Relaxed structures from a DFT study of an ordered monolayer of the carboxylic acid C9H18O2 (R-COOH → RCOO* + ½ H2, R = octyl) on bare Co(0001)

They can include metastable forms, forms that only their symmetry keeps from distorting, and reference structures, such as a clean host or a free molecule. Many lattices were held, and may come from another functional. Learned potentials proposed many of the starting structures, and made any amorphous part.

A slab (18 C, 28 Co, 34 H and 4 O atoms, net moment 45.8 μB), relaxed in rev-vdW-DF2 with the first 14 atoms held:
84
Lattice="-8.6217 -2.1333 0 0 -4.2666 0 0 0 36" pbc="T T F"
Co -6.158 -4.978 1
Co -3.695 -4.978 1
Co -7.39 -2.844 1
Co -4.927 -2.844 1
Co -2.463 -2.844 1
Co 0 -2.844 1
Co -1.232 -0.711 1
Co -7.39 -5.689 3.001
Co -6.158 -3.556 3.001
Co -3.695 -3.555 3.001
Co -1.232 -3.555 3.001
Co -4.927 -1.422 3.001
Co -2.463 -1.422 3.001
Co 0 -1.422 3.001
Co -8.596 -4.983 5.004
Co -3.679 -4.962 5.031
Co -4.924 -2.864 5.046
Co -2.486 -2.833 5.033
Co -1.231 -0.719 5
Co -6.171 -4.967 5.058
Co -7.36 -2.833 5.052
Co -8.618 -3.558 6.911
Co -1.215 -3.558 6.868
Co -4.911 -1.424 6.908
Co -7.423 -5.697 7.042
Co -2.425 -1.414 6.98
Co -6.149 -3.567 7.057
Co -3.672 -3.55 7.051
O -1.894 -1.723 8.854
O -7.507 -5.614 9.028
O -6.101 -3.847 8.998
O -3.355 -3.441 9.007
C -2.447 -2.695 9.493
C -6.668 -4.828 9.588
H -1.036 -3.68 10.646
H -5.317 -1.53 10.831
C -1.892 -3.008 10.855
C -6.189 -5.128 10.993
H -3.279 -4.581 11.349
H -1.462 -2.085 11.28
H -5.784 -4.197 11.421
H -7.591 -2.436 11.485
C -2.855 -3.68 11.826
C -7.163 -5.8 11.958
H -3.709 -3.006 12.029
H -8.009 -5.12 12.164
H -1.324 -0.471 12.916
C -2.157 -4.043 13.133
H -5.632 -2.585 13.069
C -6.47 -1.89 13.276
H -1.684 -3.135 13.559
H -6.003 -5.245 13.696
H -3.54 -1.314 13.779
H -7.862 -3.421 13.931
C -3.069 -4.666 14.187
C -7.382 -2.508 14.336
H -3.9 -3.968 14.41
H -8.205 -6.073 14.565
H -1.515 -1.455 15.253
H -5.822 -3.565 15.399
C -2.327 -0.737 15.478
C -6.638 -2.852 15.627
H -1.824 -4.09 15.855
H -6.142 -1.94 16.011
H -3.711 -2.229 16.219
H -8.037 -4.344 16.342
C -3.213 -1.309 16.582
C -7.523 -3.441 16.726
H -4.025 -4.857 16.805
H -8.324 -2.72 16.976
H -1.645 -2.35 17.636
H -5.956 -4.526 17.735
C -2.444 -1.622 17.866
C -6.747 -3.799 17.994
H -1.927 -0.705 18.209
H -6.224 -2.898 18.362
H -3.825 -3.098 18.685
H -8.156 -5.277 18.771
C -3.322 -2.166 18.991
C -7.617 -4.376 19.111
H -4.106 -1.442 19.271
H -8.371 -3.646 19.447
H -2.731 -2.385 19.895
H -7.011 -4.659 19.986

A slab (18 C, 28 Co, 34 H and 4 O atoms, net moment 45.8 μB), relaxed in rev-vdW-DF2 with the first 14 atoms held:
84
Lattice="-8.6217 -2.1333 0 0 -4.2666 0 0 0 36" pbc="T T F"
Co -6.158 -4.978 1
Co -3.695 -4.978 1
Co -7.39 -2.844 1
Co -4.927 -2.844 1
Co -2.463 -2.844 1
Co 0 -2.844 1
Co -1.232 -0.711 1
Co -7.39 -5.689 3.001
Co -6.158 -3.556 3.001
Co -3.695 -3.555 3.001
Co -1.232 -3.555 3.001
Co -4.927 -1.422 3.001
Co -2.463 -1.422 3.001
Co 0 -1.422 3.001
Co -8.587 -4.963 5.046
Co -3.718 -4.974 5.035
Co -7.399 -2.826 5.043
Co -2.474 -2.848 4.99
Co -1.22 -0.718 5.005
Co -6.154 -4.996 5.06
Co -4.912 -2.835 5.051
Co -6.166 -3.554 6.919
Co -1.238 -3.555 6.868
Co -2.461 -1.435 6.902
Co -3.648 -3.577 6.976
Co -0.04 -1.4 7.01
Co -7.407 -5.664 7.079
Co -4.927 -1.446 7.07
O -3.446 -3.537 8.917
O -0.582 -1.669 8.917
O -7.718 -5.5 9.03
O -4.996 -1.897 9.024
C -4.372 -2.887 9.527
C -0.023 -2.645 9.535
H -5.498 -4.292 10.517
H -1.285 -3.873 10.603
C -4.814 -3.48 10.839
C -0.557 -3.085 10.876
H -2.048 -1.556 11.249
H -3.949 -3.997 11.286
H -6.318 -2.024 11.32
H -8.361 -5.735 11.404
C -5.518 -2.577 11.84
C -1.23 -2.066 11.792
H -0.506 -1.287 12.086
H -4.812 -1.825 12.234
H -6.853 -4.098 12.596
H -2.526 -3.506 12.748
C -6.095 -3.397 12.995
C -1.773 -2.755 13.047
H -5.297 -4.035 13.424
H -0.954 -3.335 13.519
H -3.181 -1.216 13.644
H -7.517 -1.926 13.7
C -6.711 -2.562 14.114
C -2.381 -1.83 14.101
H -5.951 -1.862 14.509
H -1.615 -1.115 14.456
H -8.036 -4.098 14.867
H -3.735 -3.296 14.928
C -7.266 -3.406 15.26
C -2.953 -2.601 15.291
H -6.459 -4.053 15.655
H -2.159 -3.244 15.719
H -0.051 -4.08 16.015
H -4.332 -1.08 15.987
C -7.855 -2.584 16.405
C -3.534 -1.727 16.402
H -7.086 -1.886 16.785
H -2.754 -1.04 16.778
H -4.883 -3.22 17.18
H -0.529 -1.998 17.171
C -8.381 -3.438 17.557
C -4.098 -2.545 17.565
H -7.562 -4.078 17.933
H -3.302 -3.205 17.957
H -5.472 -5.308 18.358
H -1.165 -4.113 18.38
C -4.663 -1.704 18.709
C -0.337 -0.493 18.717
H -8.193 -6.24 19.167
H -3.885 -1.065 19.158
H -5.075 -2.342 19.506
H -0.726 -1.15 19.511

A slab (18 C, 28 Co, 34 H and 4 O atoms, net moment 45.9 μB), relaxed in rev-vdW-DF2 with the first 14 atoms held:
84
Lattice="-8.6217 -2.1333 0 0 -4.2666 0 0 0 36" pbc="T T F"
Co -6.158 -4.978 1
Co -3.695 -4.978 1
Co -7.39 -2.844 1
Co -4.927 -2.844 1
Co -2.463 -2.844 1
Co 0 -2.844 1
Co -1.232 -0.711 1
Co -7.39 -5.689 3.001
Co -6.158 -3.556 3.001
Co -3.695 -3.555 3.001
Co -1.232 -3.555 3.001
Co -4.927 -1.422 3.001
Co -2.463 -1.422 3.001
Co 0 -1.422 3.001
Co -8.611 -4.977 5.021
Co -3.686 -4.996 5.046
Co -7.385 -2.842 5.038
Co -4.937 -2.831 5.024
Co -2.462 -2.825 5.016
Co -1.237 -0.726 5.026
Co -6.136 -4.979 5.059
Co -3.695 -3.569 6.897
Co -1.246 -3.572 6.911
Co -7.418 -5.673 6.975
Co -6.156 -3.529 7.002
Co -4.906 -1.424 7.041
Co -2.438 -1.432 7.049
Co -0.004 -1.408 6.979
O -7.386 -4.29 8.442
O -2.533 -1.648 9
O -4.776 -1.405 8.998
C -3.682 -1.728 9.575
C -7.375 -4.266 9.812
H -8.605 -6.025 9.882
O -6.586 -3.553 10.406
H -0.755 -2.39 10.375
C -8.439 -5.106 10.473
H -4.43 -3.203 10.825
C -3.75 -2.342 10.947
H -2.752 -2.721 11.208
H -5.202 -5.19 11.709
C -8.106 -5.412 11.933
H -7.243 -1.831 11.955
C -4.303 -1.452 12.067
H -1.038 -0.513 12.197
H -3.558 -4.946 12.327
H -7.782 -4.477 12.424
C -0.636 -3.892 12.727
H -1.47 -3.168 12.793
H -5.416 -3.024 13.036
C -4.644 -2.28 13.307
H -3.754 -2.867 13.612
C -0.21 -4.286 14.141
H -8.051 -2.936 14.083
H -6.017 -5.138 14.208
C -5.12 -1.451 14.497
H -1.87 -1.358 14.534
H -8.348 -5.549 14.627
H -4.348 -4.971 14.756
C -1.358 -0.505 15.024
H -2.116 -3.967 15.105
H -6.22 -3.034 15.489
C -5.429 -2.3 15.73
H -4.535 -2.901 15.984
H -0.202 -1.764 16.353
C -0.913 -0.917 16.427
H -6.782 -5.207 16.736
H -2.661 -2.111 16.853
H -0.346 -0.086 16.891
C -5.844 -1.487 16.956
H -5.083 -4.977 17.152
C -2.076 -1.308 17.339
H -2.763 -4.711 17.433
H -6.804 -3.104 18.019
C -6.031 -2.339 18.21
H -5.096 -2.899 18.404
H -0.99 -2.659 18.661
C -1.633 -1.766 18.727
H -1.057 -0.979 19.243
H -7.341 -5.24 19.301
H -2.495 -2.021 19.364
C -6.405 -5.801 19.454
H -5.62 -5.069 19.708
H -6.548 -2.19 20.328

A slab (9 C, 16 Co, 17 H and 2 O atoms, net moment 26.6 μB), relaxed in rev-vdW-DF2 with the first 8 atoms held:
44
Lattice="-4.9267 0 0 0 -4.2666 0 0 0 36" pbc="T T F"
Co -2.463 -2.844 1
Co 0 -2.844 1
Co -3.695 -0.711 1
Co -1.232 -0.711 1
Co -3.695 -3.555 3.001
Co -1.232 -3.555 3.001
Co -2.463 -1.422 3.001
Co 0 -1.422 3.001
Co -4.915 -2.851 5.021
Co -2.485 -2.83 5.049
Co -1.246 -0.719 5.015
Co -3.677 -0.695 5.057
Co -1.234 -3.555 6.912
Co -4.924 -1.428 6.912
Co -2.432 -1.418 7.034
Co -3.729 -3.556 7.054
O -3.837 -3.799 9.023
O -2.332 -1.222 8.98
C -3.082 -0.389 9.598
H -4.808 -1.782 11.095
C -3.088 -0.462 11.104
H -2.307 -1.175 11.404
H -2.821 -3.735 11.509
H -0.257 -0.101 11.513
C -4.445 -0.906 11.668
H -1.142 -2.545 13.226
C -4.326 -1.264 13.15
H -3.577 -2.071 13.263
H -3.916 -0.396 13.707
C -0.702 -1.71 13.81
H -1.439 -0.886 13.773
H -4.7 -2.987 15.286
C -0.505 -2.158 15.258
H -2.257 -3.422 15.378
H -0.045 -1.33 15.834
H -2.52 -1.768 15.945
C -1.79 -2.599 15.956
H -0.835 -3.891 17.401
C -1.565 -3.061 17.397
H -3.325 -0.071 17.554
H -1.096 -2.24 17.971
C -2.847 -3.505 18.097
H -3.576 -2.681 18.151
H -2.65 -3.848 19.126

A slab (9 C, 16 Co, 17 H and 2 O atoms, net moment 26.8 μB), relaxed in rev-vdW-DF2 with the first 8 atoms held:
44
Lattice="2.4633 4.2666 0 -4.9267 0 0 0 0 36" pbc="T T F"
Co -2.463 1.422 1
Co 0 1.422 1
Co -1.232 3.555 1
Co 1.232 3.555 1
Co -3.695 0.711 3.001
Co -1.232 0.711 3.001
Co -2.463 2.844 3.001
Co 0 2.844 3.001
Co -2.466 1.407 5.039
Co -1.232 3.567 5.022
Co 1.23 3.575 5.028
Co 0.003 1.411 5.053
Co -2.472 2.837 6.909
Co 0.012 2.849 6.923
Co -3.696 0.694 7.034
Co -1.234 0.736 7.049
O -3.831 0.326 8.962
O -1.105 0.823 9.017
C -0.02 0.438 9.573
C -0.09 0.029 11.026
H -0.65 3.292 11.052
H 1.735 3.39 11.051
H -0.658 0.801 11.575
H -3.063 0.661 11.706
C -1.21 4.005 11.684
H -1.991 2.522 13.049
C -1.376 3.443 13.096
H 0.535 2.429 13.168
H -1.954 4.156 13.716
C -0.056 3.126 13.794
H 0.551 4.049 13.872
H -0.849 1.596 15.1
C -0.246 2.522 15.185
H -3.258 1.519 15.287
H -0.849 3.214 15.805
C 1.061 2.207 15.907
H 1.661 3.134 16.001
H 0.268 0.66 17.189
C 0.853 1.594 17.292
H -2.132 0.612 17.446
H 0.23 2.274 17.9
C -2.767 1.302 18.025
H -2.189 2.227 18.185
H -2.948 0.846 19.011

A slab (9 C, 16 Co, 17 H and 2 O atoms, net moment 26.8 μB), relaxed in rev-vdW-DF2 with the first 8 atoms held:
44
Lattice="2.4633 4.2666 0 -4.9267 0 0 0 0 36" pbc="T T F"
Co -2.463 1.422 1
Co 0 1.422 1
Co -1.232 3.555 1
Co 1.232 3.555 1
Co -3.695 0.711 3.001
Co -1.232 0.711 3.001
Co -2.463 2.844 3.001
Co 0 2.844 3.001
Co -2.451 1.429 5.036
Co -0.006 1.42 5.027
Co -1.234 3.544 5.029
Co 1.236 3.573 5.046
Co -3.695 0.676 6.915
Co -1.227 0.739 7.027
Co -2.486 2.841 6.998
Co 0.003 2.833 6.954
O 1.33 2.621 8.71
O -1.285 0.58 9.044
C 1.076 3.654 9.459
H 0.67 1.242 10.746
H -0.534 3.434 10.776
C 0.572 3.386 10.851
C 0.984 2.04 11.439
H -2.839 1.983 11.496
H 0.869 4.23 11.497
H -0.734 1.892 12.739
C 0.37 1.824 12.82
H -2.013 3.928 12.802
C -4.183 0.495 13.469
H 0.668 2.651 13.493
H -3.081 0.43 13.564
H -0.998 0.359 14.744
C 0.104 0.303 14.842
H -2.272 2.406 14.878
H 0.388 1.149 15.497
C -1.978 3.257 15.523
H -0.875 3.199 15.61
H 1.219 3.131 16.81
C -2.606 3.091 16.906
H -2.484 0.916 17.003
H -2.327 3.955 17.537
C -2.198 1.796 17.602
H -1.106 1.753 17.749
H -2.673 1.699 18.591

A slab (9 C, 20 Co, 17 H and 2 O atoms, net moment 32.9 μB), relaxed in rev-vdW-DF2 with the first 10 atoms held:
48
Lattice="-6.1583 -2.1333 0 0 -4.2666 0 0 0 36" pbc="T T F"
Co -3.695 -4.978 1
Co -4.927 -2.844 1
Co -2.463 -2.844 1
Co 0 -2.844 1
Co -1.232 -0.711 1
Co -4.927 -5.689 3.001
Co -3.695 -3.555 3.001
Co -1.232 -3.555 3.001
Co -2.463 -1.422 3.001
Co 0 -1.422 3.001
Co -3.678 -4.988 5.032
Co -0.013 -2.857 5.029
Co -4.923 -2.849 5.007
Co -2.44 -2.831 5.067
Co -1.253 -0.699 5.057
Co -4.923 -5.697 6.933
Co -6.129 -3.555 6.918
Co -3.706 -3.561 6.931
Co -1.2 -3.556 7.047
Co -2.49 -1.422 7.064
O -1.023 -3.299 8.989
O -2.501 -1.589 9.03
C -1.683 -2.387 9.601
H -6.007 -2.869 10.736
H -5.411 -4.534 10.869
C -1.405 -2.21 11.071
C -6.135 -3.815 11.296
H -2.146 -1.512 11.492
H -1.522 -3.186 11.576
H -4.287 -2.125 12.499
H -3.699 -3.785 12.667
C -5.85 -3.593 12.78
C -4.445 -3.067 13.061
H -0.434 -0.749 13.196
H -6.002 -4.542 13.331
H -2.615 -1.363 14.304
H -2.035 -3.022 14.495
C -4.191 -2.826 14.549
C -2.792 -2.302 14.865
H -4.942 -2.108 14.934
H -4.363 -3.767 15.107
H -0.971 -0.576 16.12
H -0.389 -2.239 16.348
C -2.563 -2.048 16.356
C -1.163 -1.518 16.661
H -3.322 -1.33 16.72
H -2.738 -2.985 16.915
H -1.024 -1.322 17.735

A slab (9 C, 20 Co, 17 H and 2 O atoms, net moment 32.9 μB), relaxed in rev-vdW-DF2 with the first 10 atoms held:
48
Lattice="-6.1583 -2.1333 0 0 -4.2666 0 0 0 36" pbc="T T F"
Co -3.695 -4.978 1
Co -4.927 -2.844 1
Co -2.463 -2.844 1
Co 0 -2.844 1
Co -1.232 -0.711 1
Co -4.927 -5.689 3.001
Co -3.695 -3.555 3.001
Co -1.232 -3.555 3.001
Co -2.463 -1.422 3.001
Co 0 -1.422 3.001
Co -3.702 -4.988 5.029
Co -2.458 -2.85 5.006
Co -1.212 -0.725 5.033
Co -6.131 -4.967 5.055
Co -4.942 -2.836 5.064
Co -3.682 -3.561 6.93
Co -1.257 -3.555 6.918
Co -2.463 -1.427 6.933
Co -4.896 -5.686 7.045
Co -0.029 -1.416 7.06
O -4.915 -5.811 9
O -0.29 -1.07 9.001
C -5.811 -2.25 9.575
H -0.968 -3.365 10.817
C -0.068 -3.996 10.975
H -4.739 -4.583 11.097
H -0.411 -0.63 11.511
H -3.524 -2.472 11.552
C -5.176 -5.347 11.761
C -4.067 -1.943 12.36
H -2.558 -4.673 12.542
H -5.679 -4.807 12.581
H -4.52 -2.727 12.994
H -1.516 -2.614 13.246
C -3.083 -1.126 13.197
H -3.65 -4.778 13.923
C -2.068 -1.973 13.959
H -0.516 -0.471 14.109
H -2.605 -2.669 14.629
C -1.076 -1.15 14.781
H -5.718 -4.816 14.887
H -1.635 -4.759 15.474
C -0.089 -2.002 15.578
H -4.646 -2.656 15.706
H -0.652 -2.657 16.267
C -5.225 -3.321 16.369
H -4.511 -3.975 16.895
H -5.717 -2.686 17.124

A slab (9 C, 20 Co, 17 H and 2 O atoms, net moment 32.9 μB), relaxed in rev-vdW-DF2 with the first 10 atoms held:
48
Lattice="-6.1583 -2.1333 0 0 -4.2666 0 0 0 36" pbc="T T F"
Co -3.695 -4.978 1
Co -4.927 -2.844 1
Co -2.463 -2.844 1
Co 0 -2.844 1
Co -1.232 -0.711 1
Co -4.927 -5.689 3.001
Co -3.695 -3.555 3.001
Co -1.232 -3.555 3.001
Co -2.463 -1.422 3.001
Co 0 -1.422 3.001
Co -6.146 -4.99 5.026
Co -2.477 -2.855 5.035
Co -1.234 -0.717 5.006
Co -3.712 -4.965 5.054
Co -4.901 -2.836 5.065
Co -1.242 -3.562 6.934
Co -2.452 -1.426 6.933
Co -0.029 -1.433 6.914
Co -4.957 -5.695 7.034
Co -3.67 -3.563 7.074
O -5.257 -6.021 8.955
O -3.773 -3.455 9.044
C -4.636 -2.683 9.583
H -0.941 -1.107 10.693
H -0.537 -3.694 11.048
C -4.989 -2.891 11.039
H -4.716 -3.924 11.311
C -0.305 -0.468 11.336
H -4.343 -2.224 11.643
H -2.785 -5.174 12.462
C -0.661 -0.698 12.803
H -2.277 -3.531 12.865
C -2.108 -4.596 13.122
H -0.48 -1.758 13.072
H -6.142 -2.237 13.447
H -4.616 -5.047 14.288
C -2.484 -4.832 14.584
H -4.101 -3.393 14.638
H -2.317 -1.63 14.84
C -3.924 -4.451 14.917
H -1.796 -4.257 15.234
H -0.273 -2.753 16.119
C -4.278 -4.654 16.391
H -5.924 -3.224 16.485
C -5.725 -4.284 16.715
H -4.089 -1.442 16.666
H -3.589 -4.052 17.013
H -5.959 -4.446 17.779
